Relaxed structures from a DFT study of a neutral Sb atom on Si's site in clean Si(001)-2×1, with its top two layers of Ge

They can include metastable forms and reference structures, such as a clean host or a free molecule. Learned potentials proposed many of the starting structures, and made any amorphous part.

A slab (Ge32H32SbSi191, net moment 1 μB), relaxed in r2SCAN+rVV10 with the first 64 atoms held:
256
Lattice="15.3748 0 0 0 15.3748 0 0 0 32.5" pbc="T T F"
H 1.133 1.922 6
H 2.711 1.922 6
H 4.977 1.922 6
H 6.554 1.922 6
H 8.82 1.922 6
H 10.398 1.922 6
H 12.664 1.922 6
H 14.242 1.922 6
H 1.133 5.766 6
H 2.711 5.766 6
H 4.977 5.766 6
H 6.554 5.766 6
H 8.82 5.766 6
H 10.398 5.766 6
H 12.664 5.766 6
H 14.242 5.766 6
H 1.133 9.609 6
H 2.711 9.609 6
H 4.977 9.609 6
H 6.554 9.609 6
H 8.82 9.609 6
H 10.398 9.609 6
H 12.664 9.609 6
H 14.242 9.609 6
H 1.133 13.453 6
H 2.711 13.453 6
H 4.977 13.453 6
H 6.554 13.453 6
H 8.82 13.453 6
H 10.398 13.453 6
H 12.664 13.453 6
H 14.242 13.453 6
Si 0 1.922 6.968
Si 3.844 1.922 6.968
Si 7.687 1.922 6.968
Si 11.531 1.922 6.968
Si 0 5.766 6.968
Si 3.844 5.766 6.968
Si 7.687 5.766 6.968
Si 11.531 5.766 6.968
Si 0 9.609 6.968
Si 3.844 9.609 6.968
Si 7.687 9.609 6.968
Si 11.531 9.609 6.968
Si 0 13.453 6.968
Si 3.844 13.453 6.968
Si 7.687 13.453 6.968
Si 11.531 13.453 6.968
Si 0 0 8.327
Si 3.844 0 8.327
Si 7.687 0 8.327
Si 11.531 0 8.327
Si 0 3.844 8.327
Si 3.844 3.844 8.327
Si 7.687 3.844 8.327
Si 11.531 3.844 8.327
Si 0 7.687 8.327
Si 3.844 7.687 8.327
Si 7.687 7.687 8.327
Si 11.531 7.687 8.327
Si 0 11.531 8.327
Si 3.844 11.531 8.327
Si 7.687 11.531 8.327
Si 11.531 11.531 8.327
Si 1.922 0 9.679
Si 5.766 0 9.687
Si 9.609 0 9.681
Si 13.453 0 9.687
Si 1.922 3.843 9.682
Si 5.765 3.843 9.687
Si 9.609 3.843 9.682
Si 13.453 3.843 9.687
Si 1.922 7.687 9.681
Si 5.766 7.687 9.687
Si 9.609 7.687 9.682
Si 13.453 7.687 9.687
Si 1.922 11.532 9.682
Si 5.765 11.532 9.687
Si 9.609 11.532 9.682
Si 13.453 11.532 9.687
Si 1.922 1.919 11.036
Si 5.766 1.921 11.048
Si 9.609 1.921 11.039
Si 13.453 1.921 11.048
Si 1.922 5.766 11.037
Si 5.765 5.765 11.047
Si 9.609 5.766 11.038
Si 13.454 5.765 11.047
Si 1.922 9.609 11.037
Si 5.765 9.609 11.047
Si 9.609 9.609 11.038
Si 13.454 9.609 11.047
Si 1.922 13.455 11.036
Si 5.766 13.453 11.048
Si 9.609 13.454 11.039
Si 13.453 13.453 11.048
Si 0.007 1.918 12.4
Si 3.837 1.918 12.399
Si 7.694 1.92 12.403
Si 11.525 1.92 12.403
Si 0.006 5.765 12.401
Si 3.837 5.766 12.401
Si 7.693 5.764 12.401
Si 11.526 5.765 12.401
Si 0.006 9.609 12.401
Si 3.838 9.609 12.4
Si 7.693 9.61 12.401
Si 11.526 9.61 12.401
Si 0.007 13.456 12.4
Si 3.836 13.457 12.399
Si 7.694 13.454 12.403
Si 11.525 13.455 12.403
Si 0.007 0 13.764
Si 3.834 0 13.765
Si 7.694 0 13.764
Si 11.521 0 13.765
Si 0.015 3.84 13.757
Si 3.832 3.841 13.754
Si 7.698 3.843 13.761
Si 11.526 3.843 13.76
Si 0.009 7.687 13.76
Si 3.833 7.688 13.761
Si 7.692 7.687 13.759
Si 11.524 7.688 13.76
Si 0.015 11.534 13.757
Si 3.832 11.534 13.754
Si 7.698 11.531 13.761
Si 11.526 11.532 13.76
Si 1.919 0 15.142
Si 5.764 0 15.108
Si 9.607 0 15.142
Si 13.451 0 15.108
Si 1.925 3.842 15.138
Si 5.761 3.835 15.092
Si 9.613 3.841 15.139
Si 13.461 3.835 15.096
Si 1.92 7.687 15.141
Si 5.763 7.687 15.103
Si 9.607 7.687 15.133
Si 13.453 7.687 15.102
Si 1.925 11.533 15.138
Si 5.761 11.539 15.092
Si 9.613 11.533 15.139
Si 13.46 11.54 15.095
Si 5.752 5.754 16.441
Si 13.467 5.756 16.443
Si 5.752 9.621 16.442
Si 13.467 9.619 16.443
Si 1.923 1.923 16.508
Si 5.764 1.924 16.458
Si 9.61 1.923 16.51
Si 13.454 1.922 16.461
Si 1.923 5.764 16.505
Si 9.611 5.768 16.502
Si 1.923 9.611 16.505
Si 9.611 9.606 16.501
Si 1.923 13.452 16.508
Si 5.764 13.451 16.457
Si 9.61 13.452 16.51
Si 13.454 13.453 16.46
Si 3.869 1.92 17.844
Si 7.661 1.927 17.84
Si 11.557 1.918 17.846
Si 15.351 1.924 17.844
Si 7.65 5.733 17.818
Si 11.571 5.74 17.822
Si 3.868 5.763 17.843
Si 15.352 5.759 17.843
Si 3.868 9.612 17.843
Si 7.65 9.642 17.818
Si 11.57 9.634 17.822
Si 15.352 9.616 17.843
Si 7.661 13.448 17.84
Si 3.87 13.456 17.844
Si 11.557 13.456 17.846
Si 15.351 13.451 17.844
Si 7.513 7.687 19.101
Si 11.73 7.687 19.124
Si 3.894 0 19.209
Si 7.654 0 19.188
Si 11.578 -0.001 19.214
Si 15.351 0 19.198
Si 3.872 3.842 19.201
Si 7.637 3.839 19.222
Si 11.564 3.84 19.21
Si 15.328 3.842 19.212
Si 3.881 7.687 19.204
Si 15.364 7.687 19.193
Si 3.872 11.533 19.201
Si 7.637 11.536 19.222
Si 11.564 11.535 19.21
Si 15.328 11.533 19.211
Si 1.933 0 20.487
Si 9.605 0 20.476
Si 1.916 3.842 20.489
Si 9.606 3.799 20.496
Si 1.931 7.688 20.488
Sb 9.616 7.687 20.547
Si 1.916 11.534 20.488
Si 9.606 11.575 20.495
Si 5.788 -0.001 20.637
Si 13.478 -0.001 20.639
Si 5.744 3.837 20.649
Si 13.438 3.837 20.649
Si 5.744 11.536 20.649
Si 13.438 11.536 20.649
Si 5.75 7.687 20.659
Si 13.518 7.687 20.666
Si 1.929 1.921 21.821
Si 9.617 1.891 21.824
Si 1.926 5.766 21.818
Si 1.926 9.611 21.816
Si 1.928 13.455 21.822
Si 9.618 13.484 21.826
Si 5.776 1.914 22.026
Si 13.457 1.915 22.026
Si 9.619 5.572 22.002
Si 5.768 5.758 22.032
Si 13.46 5.755 22.034
Si 5.769 9.616 22.031
Si 13.46 9.619 22.033
Si 9.619 9.802 21.999
Si 5.775 13.46 22.026
Si 13.457 13.459 22.026
Ge 11.474 1.778 23.349
Ge 11.474 13.599 23.349
Ge 3.795 1.785 23.359
Ge 7.757 2.05 23.362
Ge 0.063 2.053 23.36
Ge 0.068 5.623 23.366
Ge 7.704 5.622 23.44
Ge 3.784 5.902 23.359
Ge 11.525 5.877 23.443
Ge 3.784 9.476 23.358
Ge 11.525 9.501 23.442
Ge 0.07 9.745 23.364
Ge 7.705 9.752 23.44
Ge 0.062 13.315 23.361
Ge 7.756 13.323 23.361
Ge 3.794 13.593 23.36
Ge 2.88 3.84 24.204
Ge 0.978 7.684 24.201
Ge 8.658 7.686 24.211
Ge 2.88 11.538 24.203
Ge 0.98 15.371 24.198
Ge 8.68 15.373 24.198
Ge 10.605 3.82 24.269
Ge 10.604 11.558 24.27
Ge 11.037 0.001 25.05
Ge 3.341 7.689 25.049
Ge 3.341 0.002 25.05
Ge 0.518 3.835 25.053
Ge 8.223 3.802 25.083
Ge 11.001 7.689 25.071
Ge 0.517 11.531 25.053
Ge 8.222 11.57 25.084

A slab (Ge32H32SbSi191, net moment 1 μB), relaxed in r2SCAN+rVV10 with the first 64 atoms held:
256
Lattice="15.3748 0 0 0 15.3748 0 0 0 32.5" pbc="T T F"
H 1.133 1.922 6
H 2.711 1.922 6
H 4.977 1.922 6
H 6.554 1.922 6
H 8.82 1.922 6
H 10.398 1.922 6
H 12.664 1.922 6
H 14.242 1.922 6
H 1.133 5.766 6
H 2.711 5.766 6
H 4.977 5.766 6
H 6.554 5.766 6
H 8.82 5.766 6
H 10.398 5.766 6
H 12.664 5.766 6
H 14.242 5.766 6
H 1.133 9.609 6
H 2.711 9.609 6
H 4.977 9.609 6
H 6.554 9.609 6
H 8.82 9.609 6
H 10.398 9.609 6
H 12.664 9.609 6
H 14.242 9.609 6
H 1.133 13.453 6
H 2.711 13.453 6
H 4.977 13.453 6
H 6.554 13.453 6
H 8.82 13.453 6
H 10.398 13.453 6
H 12.664 13.453 6
H 14.242 13.453 6
Si 0 1.922 6.968
Si 3.844 1.922 6.968
Si 7.687 1.922 6.968
Si 11.531 1.922 6.968
Si 0 5.766 6.968
Si 3.844 5.766 6.968
Si 7.687 5.766 6.968
Si 11.531 5.766 6.968
Si 0 9.609 6.968
Si 3.844 9.609 6.968
Si 7.687 9.609 6.968
Si 11.531 9.609 6.968
Si 0 13.453 6.968
Si 3.844 13.453 6.968
Si 7.687 13.453 6.968
Si 11.531 13.453 6.968
Si 0 0 8.327
Si 3.844 0 8.327
Si 7.687 0 8.327
Si 11.531 0 8.327
Si 0 3.844 8.327
Si 3.844 3.844 8.327
Si 7.687 3.844 8.327
Si 11.531 3.844 8.327
Si 0 7.687 8.327
Si 3.844 7.687 8.327
Si 7.687 7.687 8.327
Si 11.531 7.687 8.327
Si 0 11.531 8.327
Si 3.844 11.531 8.327
Si 7.687 11.531 8.327
Si 11.531 11.531 8.327
Si 1.922 0 9.679
Si 5.766 0 9.687
Si 9.609 0 9.681
Si 13.452 0 9.687
Si 1.922 3.843 9.682
Si 5.766 3.843 9.687
Si 9.609 3.843 9.682
Si 13.453 3.843 9.687
Si 1.922 7.687 9.681
Si 5.765 7.687 9.687
Si 9.609 7.687 9.682
Si 13.453 7.687 9.687
Si 1.922 11.532 9.682
Si 5.766 11.532 9.687
Si 9.609 11.532 9.682
Si 13.453 11.532 9.687
Si 1.922 1.919 11.036
Si 5.766 1.921 11.048
Si 9.609 1.921 11.039
Si 13.453 1.921 11.048
Si 1.922 5.766 11.037
Si 5.765 5.765 11.047
Si 9.609 5.766 11.038
Si 13.453 5.765 11.047
Si 1.922 9.609 11.037
Si 5.765 9.609 11.047
Si 9.609 9.609 11.038
Si 13.453 9.609 11.047
Si 1.922 13.455 11.036
Si 5.766 13.453 11.048
Si 9.609 13.454 11.039
Si 13.453 13.453 11.048
Si 0.007 1.918 12.399
Si 3.837 1.919 12.4
Si 7.693 1.92 12.403
Si 11.525 1.921 12.403
Si 0.006 5.766 12.4
Si 3.838 5.765 12.401
Si 7.692 5.765 12.401
Si 11.526 5.765 12.401
Si 0.006 9.608 12.401
Si 3.837 9.61 12.401
Si 7.692 9.61 12.401
Si 11.526 9.61 12.401
Si 0.007 13.456 12.399
Si 3.837 13.456 12.4
Si 7.693 13.454 12.403
Si 11.525 13.454 12.403
Si 0.01 0 13.765
Si 3.837 0 13.764
Si 7.697 0 13.765
Si 11.525 0 13.764
Si 0.012 3.84 13.753
Si 3.829 3.841 13.757
Si 7.693 3.843 13.76
Si 11.521 3.844 13.761
Si 0.011 7.687 13.761
Si 3.835 7.688 13.76
Si 7.695 7.687 13.76
Si 11.527 7.688 13.759
Si 0.012 11.534 13.754
Si 3.829 11.535 13.757
Si 7.693 11.531 13.76
Si 11.521 11.532 13.761
Si 1.924 0 15.142
Si 5.768 0 15.108
Si 9.612 0 15.142
Si 13.454 0 15.108
Si 1.918 3.842 15.138
Si 5.758 3.835 15.096
Si 9.605 3.841 15.139
Si 13.458 3.835 15.092
Si 1.924 7.687 15.141
Si 5.765 7.687 15.102
Si 9.611 7.687 15.133
Si 13.455 7.687 15.103
Si 1.918 11.533 15.138
Si 5.758 11.54 15.096
Si 9.605 11.534 15.139
Si 13.458 11.539 15.092
Si 5.751 5.756 16.443
Si 13.466 5.754 16.442
Si 5.751 9.619 16.443
Si 13.467 9.621 16.441
Si 1.921 1.923 16.508
Si 5.764 1.922 16.46
Si 9.608 1.923 16.51
Si 13.455 1.924 16.457
Si 1.921 5.764 16.505
Si 9.608 5.769 16.501
Si 1.921 9.611 16.506
Si 9.607 9.606 16.502
Si 1.921 13.452 16.508
Si 5.764 13.453 16.461
Si 9.608 13.452 16.509
Si 13.455 13.45 16.458
Si 3.867 1.924 17.844
Si 7.661 1.918 17.846
Si 11.558 1.927 17.84
Si 15.349 1.919 17.844
Si 7.648 5.74 17.822
Si 11.568 5.733 17.818
Si 3.866 5.759 17.843
Si 15.35 5.763 17.843
Si 3.866 9.616 17.843
Si 7.648 9.634 17.822
Si 11.568 9.642 17.818
Si 15.35 9.611 17.844
Si 11.558 13.448 17.84
Si 3.867 13.451 17.844
Si 7.661 13.456 17.846
Si 15.349 13.455 17.844
Si 7.489 7.687 19.124
Si 11.706 7.687 19.101
Si 3.868 0 19.198
Si 7.64 0 19.214
Si 11.564 0 19.188
Si 15.324 0 19.209
Si 3.891 3.842 19.211
Si 7.654 3.84 19.21
Si 11.581 3.839 19.222
Si 15.346 3.842 19.201
Si 3.855 7.687 19.193
Si 15.337 7.687 19.204
Si 3.891 11.532 19.211
Si 7.654 11.535 19.21
Si 11.581 11.535 19.222
Si 15.346 11.533 19.201
Si 1.911 0.001 20.487
Si 9.614 0 20.477
Si 1.928 3.843 20.488
Si 9.612 3.799 20.495
Si 1.912 7.688 20.488
Sb 9.603 7.688 20.547
Si 1.928 11.534 20.488
Si 9.612 11.576 20.495
Si 5.741 0 20.639
Si 13.43 0.001 20.637
Si 5.78 3.838 20.649
Si 13.475 3.839 20.649
Si 5.78 11.537 20.649
Si 13.475 11.537 20.649
Si 5.701 7.688 20.666
Si 13.468 7.688 20.659
Si 1.915 1.922 21.822
Si 9.601 1.891 21.826
Si 1.918 5.765 21.816
Si 1.917 9.611 21.817
Si 1.916 13.455 21.821
Si 9.601 13.484 21.824
Si 5.762 1.916 22.026
Si 13.443 1.915 22.026
Si 9.599 5.572 21.999
Si 5.758 5.756 22.033
Si 13.449 5.759 22.032
Si 5.758 9.619 22.034
Si 13.45 9.617 22.032
Si 9.599 9.803 22.001
Si 5.762 13.46 22.026
Si 13.442 13.461 22.026
Ge 7.744 1.776 23.349
Ge 7.745 13.596 23.349
Ge 0.049 1.781 23.36
Ge 3.781 2.057 23.36
Ge 11.462 2.052 23.362
Ge 3.775 5.627 23.365
Ge 11.514 5.622 23.441
Ge 0.059 5.898 23.358
Ge 7.693 5.873 23.442
Ge 0.059 9.473 23.359
Ge 7.693 9.498 23.442
Ge 3.774 9.749 23.365
Ge 11.514 9.753 23.44
Ge 3.781 13.319 23.361
Ge 11.462 13.324 23.363
Ge 0.049 13.589 23.359
Ge 2.863 0.001 24.198
Ge 10.538 0.001 24.198
Ge 0.964 3.836 24.203
Ge 2.865 7.688 24.2
Ge 10.559 7.688 24.21
Ge 0.964 11.534 24.204
Ge 8.613 3.817 24.271
Ge 8.613 11.554 24.271
Ge 8.181 -0.001 25.049
Ge 0.502 7.685 25.049
Ge 0.502 15.372 25.05
Ge 3.327 3.84 25.053
Ge 10.996 3.804 25.085
Ge 8.217 7.686 25.072
Ge 3.326 11.536 25.053
Ge 10.996 11.572 25.084

A slab (Ge32H32SbSi191, net moment 1 μB), relaxed in r2SCAN+rVV10 with the first 64 atoms held:
256
Lattice="15.3748 0 0 0 15.3748 0 0 0 32.5" pbc="T T F"
H 1.133 1.922 6
H 2.711 1.922 6
H 4.977 1.922 6
H 6.554 1.922 6
H 8.82 1.922 6
H 10.398 1.922 6
H 12.664 1.922 6
H 14.242 1.922 6
H 1.133 5.766 6
H 2.711 5.766 6
H 4.977 5.766 6
H 6.554 5.766 6
H 8.82 5.766 6
H 10.398 5.766 6
H 12.664 5.766 6
H 14.242 5.766 6
H 1.133 9.609 6
H 2.711 9.609 6
H 4.977 9.609 6
H 6.554 9.609 6
H 8.82 9.609 6
H 10.398 9.609 6
H 12.664 9.609 6
H 14.242 9.609 6
H 1.133 13.453 6
H 2.711 13.453 6
H 4.977 13.453 6
H 6.554 13.453 6
H 8.82 13.453 6
H 10.398 13.453 6
H 12.664 13.453 6
H 14.242 13.453 6
Si 0 1.922 6.968
Si 3.844 1.922 6.968
Si 7.687 1.922 6.968
Si 11.531 1.922 6.968
Si 0 5.766 6.968
Si 3.844 5.766 6.968
Si 7.687 5.766 6.968
Si 11.531 5.766 6.968
Si 0 9.609 6.968
Si 3.844 9.609 6.968
Si 7.687 9.609 6.968
Si 11.531 9.609 6.968
Si 0 13.453 6.968
Si 3.844 13.453 6.968
Si 7.687 13.453 6.968
Si 11.531 13.453 6.968
Si 0 0 8.327
Si 3.844 0 8.327
Si 7.687 0 8.327
Si 11.531 0 8.327
Si 0 3.844 8.327
Si 3.844 3.844 8.327
Si 7.687 3.844 8.327
Si 11.531 3.844 8.327
Si 0 7.687 8.327
Si 3.844 7.687 8.327
Si 7.687 7.687 8.327
Si 11.531 7.687 8.327
Si 0 11.531 8.327
Si 3.844 11.531 8.327
Si 7.687 11.531 8.327
Si 11.531 11.531 8.327
Si 5.766 -0.001 9.687
Si 9.609 -0.001 9.682
Si 1.921 3.843 9.682
Si 5.765 3.842 9.687
Si 9.609 3.842 9.682
Si 13.453 3.843 9.687
Si 1.921 7.688 9.682
Si 5.766 7.689 9.687
Si 9.609 7.689 9.682
Si 13.454 7.688 9.687
Si 1.921 11.534 9.681
Si 5.766 11.533 9.687
Si 9.609 11.533 9.682
Si 13.454 11.534 9.686
Si 1.921 15.372 9.681
Si 13.454 15.372 9.686
Si 1.917 1.918 11.035
Si 5.765 1.921 11.048
Si 9.61 1.921 11.039
Si 13.458 1.918 11.044
Si 1.919 5.766 11.038
Si 5.763 5.766 11.046
Si 9.612 5.766 11.037
Si 13.456 5.766 11.047
Si 1.917 9.613 11.035
Si 5.765 9.611 11.048
Si 9.61 9.611 11.039
Si 13.458 9.613 11.044
Si 1.921 13.453 11.041
Si 9.609 13.453 11.042
Si 5.765 13.453 11.051
Si 13.453 13.453 11.05
Si 0.005 1.919 12.405
Si 3.832 1.911 12.395
Si 7.692 1.917 12.403
Si 11.532 1.911 12.395
Si 0.005 5.765 12.406
Si 3.836 5.766 12.401
Si 7.692 5.765 12.396
Si 11.528 5.766 12.401
Si 0.005 9.612 12.405
Si 3.832 9.62 12.395
Si 7.692 9.614 12.403
Si 11.532 9.62 12.395
Si 0.005 13.452 12.406
Si 3.838 13.453 12.406
Si 7.692 13.452 12.406
Si 11.526 13.453 12.406
Si 3.82 3.833 13.746
Si 11.543 3.833 13.747
Si 3.816 7.699 13.748
Si 11.539 7.698 13.747
Si 3.831 -0.001 13.768
Si 7.693 -0.001 13.768
Si 11.524 -0.001 13.767
Si 0.01 3.841 13.764
Si 7.697 3.845 13.756
Si 0.007 7.689 13.763
Si 7.694 7.686 13.755
Si 0.01 11.532 13.767
Si 3.835 11.533 13.766
Si 7.697 11.532 13.769
Si 11.528 11.533 13.766
Si 0.007 15.373 13.766
Si 1.922 3.839 15.145
Si 5.753 3.81 15.079
Si 9.627 3.81 15.113
Si 13.458 3.839 15.111
Si 1.915 7.691 15.145
Si 5.75 7.722 15.079
Si 9.621 7.722 15.112
Si 13.455 7.692 15.111
Si 1.924 11.533 15.145
Si 5.766 11.535 15.11
Si 9.613 11.535 15.143
Si 13.456 11.533 15.112
Si 1.918 15.372 15.145
Si 5.763 15.371 15.11
Si 9.607 15.371 15.143
Si 13.453 15.372 15.111
Si 5.606 5.766 16.354
Si 9.768 5.766 16.404
Si 1.918 1.919 16.513
Si 5.755 1.915 16.47
Si 9.618 1.914 16.517
Si 13.457 1.918 16.465
Si 1.903 5.765 16.509
Si 13.472 5.766 16.459
Si 1.918 9.612 16.513
Si 5.755 9.617 16.471
Si 9.618 9.617 16.518
Si 13.456 9.612 16.465
Si 1.921 13.453 16.516
Si 5.763 13.453 16.47
Si 9.611 13.453 16.517
Si 13.454 13.453 16.467
Si 7.662 1.88 17.841
Si 7.662 9.657 17.842
Si 3.861 1.912 17.854
Si 11.563 1.911 17.852
Si 15.35 1.922 17.853
Si 3.826 5.769 17.869
Sb 7.661 5.764 17.865
Si 11.601 5.769 17.869
Si 15.35 5.762 17.859
Si 3.861 9.614 17.854
Si 11.563 9.614 17.852
Si 15.35 9.614 17.853
Si 7.663 13.45 17.851
Si 15.35 13.449 17.853
Si 3.867 13.456 17.853
Si 11.558 13.456 17.852
Si 3.866 3.833 19.209
Si 11.565 3.832 19.205
Si 15.328 3.839 19.221
Si 3.887 7.699 19.222
Si 11.585 7.699 19.222
Si 15.349 7.691 19.207
Si 3.866 11.535 19.212
Si 11.558 11.535 19.209
Si 15.326 11.532 19.221
Si 7.64 11.551 19.234
Si 3.889 15.371 19.225
Si 7.661 15.355 19.22
Si 11.58 15.371 19.223
Si 15.349 15.373 19.208
Si 7.643 3.676 19.349
Si 7.667 7.856 19.337
Si 1.926 -0.001 20.502
Si 9.619 -0.001 20.505
Si 1.914 3.842 20.504
Si 9.642 3.828 20.543
Si 1.924 7.69 20.504
Si 9.653 7.705 20.548
Si 1.912 11.532 20.503
Si 9.608 11.534 20.507
Si 13.476 -0.001 20.651
Si 5.708 3.826 20.696
Si 13.434 3.84 20.654
Si 5.751 7.705 20.696
Si 13.478 7.689 20.655
Si 5.737 11.535 20.658
Si 13.431 11.531 20.651
Si 5.782 15.371 20.658
Si 1.925 1.919 21.835
Si 1.922 5.766 21.831
Si 1.922 9.612 21.835
Si 1.918 13.454 21.836
Si 9.608 13.455 21.837
Si 9.626 1.903 21.863
Si 9.603 5.764 21.85
Si 9.621 9.632 21.867
Si 13.453 1.917 22.034
Si 13.451 5.764 22.03
Si 13.452 9.612 22.034
Si 5.761 13.453 22.042
Si 13.449 13.452 22.029
Si 5.756 1.901 22.064
Si 5.768 5.765 22.053
Si 5.751 9.631 22.064
Ge 3.774 1.775 23.391
Ge 11.49 1.773 23.393
Ge 0.059 2.055 23.364
Ge 7.75 2.052 23.38
Ge 0.057 5.627 23.362
Ge 7.747 5.629 23.385
Ge 3.777 5.901 23.374
Ge 11.475 5.895 23.371
Ge 3.771 9.482 23.389
Ge 11.489 9.478 23.395
Ge 0.056 9.744 23.368
Ge 7.743 9.75 23.384
Ge 0.05 13.314 23.366
Ge 7.745 13.315 23.37
Ge 3.778 13.59 23.375
Ge 11.472 13.588 23.366
Ge 2.87 3.842 24.217
Ge 10.571 3.835 24.215
Ge 0.962 7.685 24.21
Ge 8.653 7.691 24.22
Ge 2.856 11.54 24.22
Ge 10.566 11.534 24.219
Ge 0.959 15.369 24.212
Ge 8.659 15.367 24.22
Ge 0.507 3.842 25.052
Ge 8.212 3.838 25.065
Ge 3.32 7.685 25.065
Ge 11.012 7.679 25.059
Ge 0.495 11.531 25.057
Ge 8.205 11.538 25.066
Ge 3.313 15.366 25.072
Ge 11.019 15.358 25.071
